Relaxed structures: VN on InGaAs2(110)

The contact is strained to fit the semiconductor's face, in one or more orientations, and the learned potential PET-MAD chose the terminations. DFT then relaxed each cell, with the semiconductor's middle held.

A periodic cell with two interfaces (52 As, 24 Ga, 28 In, 84 N and 84 V atoms), relaxed in r2SCAN:
272
Lattice="8.3083 0 0 0 11.8402 0 -2.0873 6.0648 42.696" pbc="T T T"
As 2.077 1.363 1.038
As 6.231 1.363 1.038
Ga 0 5.92 1.038
Ga 4.154 5.92 1.038
As 2.077 7.283 1.038
As 6.231 7.283 1.038
Ga 0 11.84 1.038
Ga 4.154 11.84 1.038
In 2.077 2.96 3.116
In 6.231 2.96 3.116
As 0 4.557 3.116
As 4.154 4.557 3.116
In 2.077 8.88 3.116
In 6.231 8.88 3.116
As 0 10.477 3.116
As 4.154 10.477 3.116
As 2.077 1.363 5.193
As 6.231 1.363 5.193
Ga 0 5.92 5.193
Ga 4.154 5.92 5.193
As 2.077 7.283 5.193
As 6.231 7.283 5.193
Ga 0 11.84 5.193
Ga 4.154 11.84 5.193
In 2.044 2.964 7.277
In 6.198 2.963 7.277
As -0.029 4.56 7.258
As 4.125 4.56 7.259
In 2.111 8.883 7.277
In 6.265 8.884 7.277
As 0.029 10.48 7.258
As 4.184 10.48 7.258
Ga 0.086 5.921 9.322
Ga 4.24 5.921 9.322
Ga -0.086 11.843 9.321
Ga 4.068 11.842 9.321
As 2.025 1.363 9.372
As 6.179 1.363 9.372
As 2.129 7.282 9.372
As 6.283 7.282 9.372
In 2.395 3.143 11.255
In 6.55 3.142 11.257
In 1.758 9.064 11.253
In 5.913 9.065 11.252
As 0.335 4.692 11.426
As 4.49 4.691 11.426
As -0.335 10.613 11.426
As 3.818 10.612 11.426
N 1.019 2.951 14.034
N 5.172 2.951 14.036
N 1.074 6.915 13.99
N 5.229 6.914 13.989
N 3.129 8.871 14.035
N 7.282 8.871 14.033
N 3.073 12.834 13.989
N 7.228 12.835 13.989
N 3.029 4.908 14.089
N 7.185 4.908 14.09
N 1.117 10.828 14.091
N 5.272 10.828 14.089
V 0.884 4.994 14.151
V 5.036 4.993 14.151
V 3.266 10.913 14.152
V 7.417 10.914 14.151
V 3.153 2.911 14.254
V 7.31 2.911 14.254
V 3.217 6.883 14.291
V 7.37 6.882 14.291
V 0.998 8.831 14.256
V 5.156 8.83 14.255
V 0.931 12.801 14.29
V 5.085 12.803 14.29
V 0.976 2.995 16.094
V 5.13 2.996 16.094
V 3.199 4.931 16.075
V 7.354 4.933 16.075
V 0.927 6.848 16.079
V 5.081 6.849 16.078
V 3.163 8.915 16.093
V 7.316 8.916 16.092
V 0.945 10.852 16.075
V 5.099 10.853 16.074
V 3.218 12.768 16.078
V 7.372 12.769 16.078
N 3.085 2.931 16.198
N 7.24 2.932 16.199
N 1.07 4.923 16.214
N 5.224 4.924 16.215
N 3.05 6.914 16.235
N 7.204 6.915 16.236
N 1.056 8.852 16.201
N 5.21 8.852 16.2
N 3.075 10.843 16.214
N 7.229 10.844 16.214
N 1.095 12.835 16.235
N 5.249 12.836 16.234
N 1.084 2.963 18.216
N 5.238 2.964 18.216
N 3.056 4.914 18.224
N 7.21 4.915 18.224
N 1.072 6.9 18.24
N 5.227 6.901 18.239
N 3.061 8.884 18.217
N 7.215 8.885 18.217
N 1.089 10.836 18.224
N 5.243 10.836 18.223
N 3.071 12.82 18.239
N 7.225 12.821 18.239
V 3.22 2.933 18.421
V 7.373 2.935 18.421
V 0.912 4.944 18.428
V 5.066 4.948 18.428
V 3.207 6.897 18.407
V 7.361 6.899 18.408
V 0.925 8.856 18.423
V 5.079 8.856 18.421
V 3.233 10.867 18.427
V 7.387 10.868 18.428
V 0.937 12.818 18.408
V 5.092 12.818 18.406
V 0.876 3.008 20.222
V 5.03 3.008 20.222
V -0.886 4.9 20.238
V 3.268 4.899 20.237
V -0.885 8.926 20.223
V 3.269 8.927 20.222
V 0.878 10.818 20.238
V 5.031 10.817 20.237
V 0.947 6.894 20.34
V 5.102 6.893 20.338
V -0.956 12.813 20.338
V 3.196 12.814 20.337
N 3.019 2.942 20.433
N 7.173 2.942 20.434
N 1.127 4.945 20.439
N 5.281 4.945 20.44
N 3.077 6.91 20.392
N 7.231 6.91 20.394
N 1.126 8.862 20.435
N 5.281 8.861 20.434
N 3.018 10.864 20.439
N 7.173 10.864 20.439
N 1.068 12.831 20.393
N 5.221 12.83 20.39
N -0.979 4.945 22.4
N 3.175 4.945 22.398
V 3.051 6.936 22.444
V 7.206 6.938 22.447
N -0.939 8.875 22.354
N 3.216 8.873 22.352
N 0.97 10.866 22.401
N 5.121 10.865 22.395
V 1.096 12.858 22.447
V 5.248 12.857 22.442
N 0.928 14.793 22.352
N 5.082 14.793 22.351
N 1.033 6.888 22.477
N 5.187 6.888 22.476
V 1.208 8.895 22.54
V 5.362 8.894 22.541
N -1.043 12.807 22.476
N 3.112 12.808 22.476
V 2.937 14.814 22.54
V 7.091 14.813 22.54
V 1.174 4.857 22.575
V 5.329 4.856 22.576
V 2.972 10.776 22.576
V 7.122 10.779 22.576
V -1.186 8.9 24.389
V 2.967 8.902 24.384
V 1.179 14.821 24.384
V 5.334 14.823 24.382
V -1.153 4.924 24.472
V 3 4.927 24.47
N -0.979 6.917 24.52
N 3.175 6.919 24.52
N 0.96 8.866 24.539
N 5.113 8.868 24.538
V 1.146 10.844 24.474
V 5.302 10.846 24.462
N 0.972 12.838 24.52
N 5.126 12.838 24.518
N -0.967 14.787 24.538
N 3.188 14.788 24.537
N 0.975 4.939 24.569
N 5.129 4.94 24.569
N -0.982 10.858 24.569
N 3.172 10.859 24.568
V 1.138 6.888 24.693
V 5.292 6.89 24.691
V -1.145 12.808 24.692
V 3.01 12.81 24.69
V -1.218 6.901 26.431
V 2.935 6.902 26.431
V 1.211 12.822 26.43
V 5.365 12.821 26.429
V 1.104 8.843 26.479
V 5.258 8.842 26.475
V -1.114 14.763 26.478
V 3.044 14.761 26.476
N -0.994 4.936 26.57
N 3.161 4.937 26.569
V 1.19 5.081 26.591
V 5.342 5.081 26.59
N -1.126 8.899 26.555
N 3.028 8.9 26.554
N 0.985 10.857 26.57
N 5.142 10.857 26.565
V -1.196 11.001 26.59
V 2.957 11 26.588
N 1.121 14.819 26.552
N 5.273 14.819 26.552
N 0.947 6.968 26.769
N 5.101 6.969 26.768
N -0.955 12.889 26.769
N 3.2 12.887 26.767
As 1.596 4.779 29.258
As 5.75 4.779 29.257
In 0.454 9.115 29.321
In 4.609 9.115 29.321
As 2.542 10.699 29.258
As 6.696 10.701 29.258
In -0.471 15.033 29.317
In 3.683 15.034 29.32
Ga 1.965 6.07 31.306
Ga 6.119 6.069 31.306
As -0.074 7.425 31.254
As 4.081 7.425 31.254
Ga 2.171 11.99 31.307
Ga 6.326 11.991 31.307
As 0.056 13.346 31.254
As 4.21 13.345 31.255
In -0.059 9.038 33.331
In 4.095 9.039 33.331
In 0.04 14.959 33.331
In 4.193 14.959 33.332
As 2.023 10.63 33.369
As 6.178 10.631 33.369
As 2.111 16.551 33.368
As 6.265 16.55 33.369
Ga 2.082 6.075 35.435
Ga 6.236 6.075 35.435
As 0 7.437 35.417
As 4.155 7.437 35.417
Ga 2.053 11.995 35.435
Ga 6.207 11.995 35.435
As -0.02 13.357 35.416
As 4.134 13.357 35.417
In -0.01 9.025 37.503
In 4.144 9.025 37.503
As 2.067 10.622 37.503
As 6.221 10.622 37.503
In -0.01 14.945 37.503
In 4.144 14.945 37.503
As 2.067 16.542 37.503
As 6.221 16.542 37.503
Ga 2.067 6.065 39.58
Ga 6.221 6.065 39.58
As -0.01 7.428 39.58
As 4.144 7.428 39.58
Ga 2.067 11.985 39.58
Ga 6.221 11.985 39.58
As -0.01 13.348 39.58
As 4.144 13.348 39.58
In -0.01 9.025 41.658
In 4.144 9.025 41.658
As 2.067 10.622 41.658
As 6.221 10.622 41.658
In -0.01 14.945 41.658
In 4.144 14.945 41.658
As 2.067 16.542 41.658
As 6.221 16.542 41.658

A periodic cell with two interfaces (26 As, 12 Ga, 14 In, 42 N and 42 V atoms), relaxed in r2SCAN:
136
Lattice="0 5.9201 0 -8.3083 0 0 4.0723 -0.0038 42.7323" pbc="T T T"
Ga -4.154 0 1.038
Ga 0 0 1.038
As -6.231 1.363 1.038
As -2.077 1.363 1.038
In -6.231 2.96 3.116
In -2.077 2.96 3.116
As -4.154 4.557 3.116
As 0 4.557 3.116
Ga -4.154 0 5.193
Ga 0 0 5.193
As -6.231 1.363 5.193
As -2.077 1.363 5.193
In -6.236 2.965 7.263
In -2.087 2.97 7.268
As -4.16 4.565 7.277
As -0.008 4.561 7.267
As -6.245 1.312 9.329
Ga -4.131 0.002 9.371
Ga -0.053 -0.001 9.353
As -2.092 1.389 9.355
In -6.236 3.279 10.99
As -0.063 4.63 11.439
In -2.101 2.866 11.535
As -4.12 4.648 11.487
N -6.232 0.552 13.866
N -0.677 0.674 13.917
N -6.241 3.55 13.946
V -4.92 5 14.111
V 0.549 5.132 14.078
N -3.458 0.568 14.152
V -2.025 1.978 14.195
V 0.863 2.055 14.21
N -3.454 3.526 14.242
N -0.679 3.517 14.155
V -4.87 2.019 14.313
V -2.031 5.1 14.312
V -6.283 0.451 15.983
V -0.748 0.515 16.006
V -6.107 3.49 16.004
N 0.712 2.016 16.123
V -3.672 3.51 16.133
V -0.762 3.542 16.126
V -3.288 0.571 16.179
N -2.087 2.085 16.212
N 0.69 4.96 16.159
N -4.841 5.056 16.189
N -4.841 1.912 16.259
N -2.121 4.938 16.292
N -6.242 0.462 18.182
N -0.654 0.653 18.176
N -0.632 3.398 18.227
N -6.235 3.562 18.205
N -3.42 0.54 18.34
V -2.114 2.081 18.283
N -3.457 3.537 18.277
V -4.935 1.991 18.398
V 0.89 2.006 18.418
V -4.821 4.979 18.382
V -1.872 4.981 18.38
V 0.529 4.979 18.354
V -6.358 0.566 20.233
V -0.659 0.551 20.221
V -0.642 3.501 20.244
V -6.041 3.552 20.248
N -2.066 2.063 20.331
V -3.634 3.514 20.333
N -2.048 4.93 20.345
N -4.829 1.911 20.364
N 0.734 2.08 20.416
N 0.73 4.958 20.369
N -4.822 5.138 20.383
V -3.298 0.522 20.546
V -2.008 1.943 22.34
V -4.996 2.107 22.335
V -2.197 5.06 22.32
N -0.658 0.542 22.408
N 2.095 0.545 22.45
N -3.457 3.484 22.37
N -0.697 3.502 22.384
N 2.111 3.638 22.371
V -4.64 5.075 22.367
V 0.806 2.097 22.543
N -3.465 0.687 22.559
V 0.675 4.907 22.57
V 1.94 3.561 24.447
N -2.068 4.959 24.419
N 0.696 1.947 24.514
N -4.842 2.089 24.462
N -2.038 2.079 24.471
V -3.413 3.479 24.518
V -0.502 3.576 24.467
N -4.831 4.981 24.497
V -0.825 0.546 24.616
N 0.727 5.155 24.551
V -3.446 0.571 24.669
V 2.224 0.562 24.707
V -4.959 2.025 26.407
V 0.816 2 26.389
N -0.664 3.554 26.446
V -2.063 5.124 26.386
V -2.101 1.992 26.493
N -3.461 3.558 26.464
N 2.07 3.534 26.561
V 0.535 5.14 26.554
V -4.736 5.153 26.59
N -0.702 0.684 26.723
N 2.076 0.512 26.801
N -3.455 0.669 26.753
In -2.147 2.89 29.145
As -4.205 4.612 29.203
As -0.112 4.635 29.192
In 1.988 3.221 29.608
As 1.992 1.301 31.33
As -2.16 1.372 31.293
Ga -4.207 5.906 31.295
Ga -0.114 5.905 31.299
In -2.16 2.96 33.376
In 1.997 2.956 33.394
As -4.238 4.556 33.383
As -0.08 4.552 33.384
As -2.159 1.363 35.457
As 1.995 1.35 35.463
Ga -4.231 5.914 35.462
Ga -0.088 5.913 35.461
In -2.159 2.956 37.54
In 1.995 2.956 37.54
As -4.236 4.554 37.54
As -0.082 4.554 37.54
Ga -4.236 -0.004 39.617
Ga -0.082 -0.004 39.617
As -2.159 1.359 39.617
As 1.995 1.359 39.617
In -2.159 2.956 41.694
In 1.995 2.956 41.694
As -4.236 4.554 41.694
As -0.082 4.554 41.694

A periodic cell with two interfaces (26 As, 14 Ga, 12 In, 34 N and 33 V atoms), relaxed in r2SCAN:
119
Lattice="4.1541 5.9201 0 -4.1541 5.9201 0 -0.0487 5.8024 40.0183" pbc="T T T"
Ga 0 5.92 1.038
As -2.077 7.283 1.038
As 2.077 7.283 1.038
Ga 0 11.84 1.038
As 0 4.557 3.116
In -2.077 8.88 3.116
In 2.077 8.88 3.116
As 0 10.478 3.116
Ga 0 5.92 5.193
As -2.077 7.283 5.193
As 2.077 7.283 5.193
Ga 0 11.84 5.193
As 0 4.561 7.26
In -2.077 8.876 7.272
In 2.077 8.876 7.272
As 0 10.482 7.262
Ga 0.002 5.911 9.333
As -2.075 7.279 9.348
As 2.078 7.279 9.347
Ga 0.001 11.832 9.335
As -0.001 4.563 11.401
In -2.076 8.897 11.406
In 2.073 8.895 11.409
As 0 10.489 11.405
Ga 0.009 6.158 13.299
Ga 0.006 12.08 13.31
As -2.067 7.501 13.628
As 2.083 7.504 13.632
N 0.034 5.482 15.211
N 0.037 11.414 15.216
V -2.072 5.564 15.503
V 2.048 5.562 15.514
N -1.992 9.889 16.525
N 2.175 9.87 16.503
V 0.118 4.152 16.736
V 0.142 10.061 16.718
N -2.054 6.92 16.78
N 2.102 6.923 16.777
V 0.082 12.685 16.848
V 0.057 6.765 16.86
V -2.156 8.609 17.871
V 2.001 8.594 17.854
N -0.017 8.389 18.02
N -0.021 14.298 18.047
V -2.129 11.306 18.113
V 2.047 11.27 18.092
N -0.035 5.448 18.208
N -0.027 11.378 18.174
V 0.1 3.892 19.427
V 0.108 9.852 19.352
N -2.03 9.8 19.541
N 2.115 9.808 19.53
N -2.101 6.903 19.555
N 2.044 6.872 19.564
V -0.101 12.872 19.741
V -0.109 6.897 19.771
V 2.261 8.243 20.948
N 0.086 8.474 20.913
N 0.056 11.289 20.922
N 0.053 5.345 20.979
V 2.174 11.387 20.958
N 0.102 14.405 20.979
V -1.946 8.371 21.066
V -1.973 11.268 21.071
V -0.145 12.834 22.226
V -0.131 6.964 22.264
V -0.093 9.853 22.331
N -2.147 6.806 22.416
N 2.009 6.867 22.43
N 2.048 9.809 22.402
N -2.119 9.878 22.439
V -0.137 4.053 22.554
V -1.961 8.331 23.651
N -0.01 8.375 23.747
N 0.048 5.514 23.831
V 2.074 8.316 23.85
N -0.023 11.314 23.819
N -0.028 14.294 23.766
V 2.162 11.226 23.851
V -2.002 11.372 24.06
N -2.146 6.935 25.195
N -2.121 9.864 25.242
V -0.122 12.877 25.215
V -0.124 4.03 25.309
N 1.996 9.809 25.316
V -0.016 6.839 25.357
N 2.029 6.832 25.361
V -0.066 9.969 25.53
V -2.221 8.392 26.388
V 2.021 11.404 26.412
V 2.217 8.285 26.47
N -0.1 8.383 26.488
N -0.031 14.324 26.609
N -0.19 5.416 26.729
N 0.096 11.317 26.783
Ga -0.006 5.894 28.612
As -2.126 7.195 28.628
As 2.019 7.24 28.704
Ga -0.095 11.836 28.667
As -0.042 4.451 30.649
In -2.128 8.785 30.724
As -0.052 10.361 30.667
In 2.035 8.805 30.75
Ga -0.04 5.792 32.737
Ga -0.057 11.711 32.743
As -2.124 13.082 32.772
As 2.028 13.068 32.756
In -2.126 8.762 34.826
In 2.028 8.762 34.826
As -0.049 10.36 34.826
As -0.049 16.28 34.826
Ga -0.049 5.802 36.903
Ga -0.049 11.723 36.903
As -2.126 13.085 36.903
As 2.028 13.085 36.903
In -2.126 8.762 38.98
In 2.028 8.762 38.98
As -0.049 10.36 38.98
As -0.049 16.28 38.98

A periodic cell with two interfaces (36 As, 17 Ga, 18 In, 49 N and 51 V atoms), relaxed in r2SCAN:
171
Lattice="4.1541 5.9201 0 -8.3083 5.9201 0 2.2742 0.2508 37.6679" pbc="T T T"
Ga -4.154 5.92 1.038
Ga 0 5.92 1.038
Ga 4.154 5.92 1.038
As -6.231 7.283 1.038
As -2.077 7.283 1.038
As 2.077 7.283 1.038
In -2.077 2.96 3.116
In 2.077 2.96 3.116
As -4.154 4.557 3.116
As 0 4.557 3.116
In -2.077 8.88 3.116
As -4.154 10.478 3.116
Ga -4.154 5.92 5.193
Ga 0 5.92 5.193
Ga 4.154 5.92 5.193
As -6.231 7.283 5.193
As -2.077 7.283 5.193
As 2.077 7.283 5.193
As -4.145 4.541 7.203
In -2.09 2.937 7.266
In 2.065 3.001 7.25
As -0.026 4.553 7.296
In -2.047 8.831 7.317
As -4.131 10.465 7.281
Ga -4.16 5.955 9.178
Ga 4.075 5.937 9.328
As -6.259 7.241 9.27
Ga 0.048 5.82 9.437
As -2.028 7.236 9.444
As 2.034 7.291 9.357
As -4.116 4.826 11.265
In -2.03 9.115 11.299
In -2.182 2.961 11.44
As -4.234 10.579 11.417
In 2.363 2.535 11.514
As 0.179 4.381 11.652
N 0.529 1.135 13.442
N -5.008 7.775 13.4
N 1.809 6.277 13.53
N -2.381 9.12 13.482
V -0.023 2.878 13.614
V 2.418 4.569 13.602
V -4.278 5.835 13.691
V -3.124 11.152 13.669
N -3.616 3.98 13.774
V 1.264 8.028 13.903
N -2.848 6.497 14.741
V -3.681 8.204 14.7
V -1.1 9.421 14.685
N 1.231 3.699 14.881
N 3.918 4.661 14.932
N -5.706 5.494 14.917
V 3.313 6.643 14.864
V -6.383 7.429 14.895
N -1.477 2.749 14.993
N -0.201 7.589 14.986
V -2.41 4.632 15.12
V 0.664 5.772 15.158
V -1.613 7.013 16.188
N -4.963 7.994 16.227
N -2.288 8.967 16.247
N 0.516 1.085 16.35
V 0.058 3.048 16.408
N -0.836 5.144 16.38
V -4.144 6.084 16.409
N 1.938 6.105 16.441
V 2.666 3.962 16.45
N -3.603 4.123 16.494
V 1.276 8.101 16.547
V -2.832 10.896 16.511
V 1.864 1.813 17.611
N -0.219 7.666 17.741
V -3.704 8.684 17.677
N -1.421 2.775 17.82
N -5.631 5.705 17.807
N -2.889 6.677 17.801
V 3.152 6.713 17.796
V -1.105 9.649 17.756
N 1.258 3.747 17.88
V -2.222 4.743 17.907
N 4 4.694 17.863
V 0.491 5.758 17.939
V -1.425 7.011 19.134
V 1.303 7.999 19.075
N 0.554 1.151 19.181
N -3.643 4.092 19.18
N -5.006 8.052 19.172
N -2.275 9.049 19.2
N -0.781 5.121 19.35
V -4.188 6.055 19.318
N 1.963 6.1 19.329
V -2.789 11.028 19.263
V 0.014 3.09 19.395
V 2.752 4.075 19.36
V 1.825 1.841 20.559
N -1.519 2.71 20.648
V -2.344 4.745 20.61
N -2.854 6.731 20.648
N -0.143 7.73 20.59
V -3.687 8.761 20.559
V -0.883 9.753 20.579
N 1.323 3.821 20.748
N -5.712 5.758 20.687
V 3.347 6.719 20.714
N 4.055 4.741 20.775
V 0.555 5.796 20.85
V -0.043 3.165 22.046
N -3.567 4.147 22.03
V -4.245 6.084 21.992
V -1.375 7.005 22.003
V 1.265 7.957 21.991
N 0.57 1.204 22.146
N -0.851 5.078 22.108
N -4.957 8.125 22.079
N -2.208 9.179 22.109
V 2.686 4.149 22.293
N 2.052 6.129 22.267
V -2.858 11.109 22.294
V 1.917 1.805 23.347
V -0.722 9.763 23.345
N -2.859 6.692 23.436
V -3.628 8.803 23.398
V 0.563 5.554 23.458
N -5.644 5.751 23.548
N -0.161 7.655 23.49
N -1.491 2.68 23.588
N 1.279 3.667 23.626
V -2.182 4.694 23.603
V 3.475 6.373 23.556
N 4.089 4.631 23.704
V -0.178 3.409 24.739
V -4.185 5.977 24.671
V 1.042 8.447 24.722
V -1.403 6.874 24.784
N -3.671 4.233 24.955
N -0.784 5.136 24.969
As -3.426 8.073 25.84
As 0.354 1.395 26.049
Ga 2.133 6.125 26.051
Ga -5.816 6.048 26.554
As 0.109 7.458 26.73
As 2.258 4.781 28.173
As -1.924 5.024 28.163
In -3.96 9.116 28.23
In 0.04 3.32 28.252
In 0.315 9.286 28.582
As -1.896 10.692 28.588
As 0.166 1.656 30.324
Ga 2.267 6.152 30.347
Ga -1.869 6.076 30.353
As -3.934 7.542 30.358
Ga -6.053 6.266 30.492
As 0.19 7.481 30.471
In 0.197 3.211 32.475
As -1.88 4.808 32.475
As 2.274 4.808 32.475
In -3.957 9.131 32.475
In 0.197 9.131 32.475
As -1.88 10.728 32.475
As 0.197 1.613 34.552
Ga -6.034 6.171 34.552
Ga -1.88 6.171 34.552
Ga 2.274 6.171 34.552
As -3.957 7.534 34.552
As 0.197 7.534 34.552
In 0.197 3.211 36.629
As -1.88 4.808 36.629
As 2.274 4.808 36.629
In -3.957 9.131 36.629
In 0.197 9.131 36.629
As -1.88 10.728 36.629
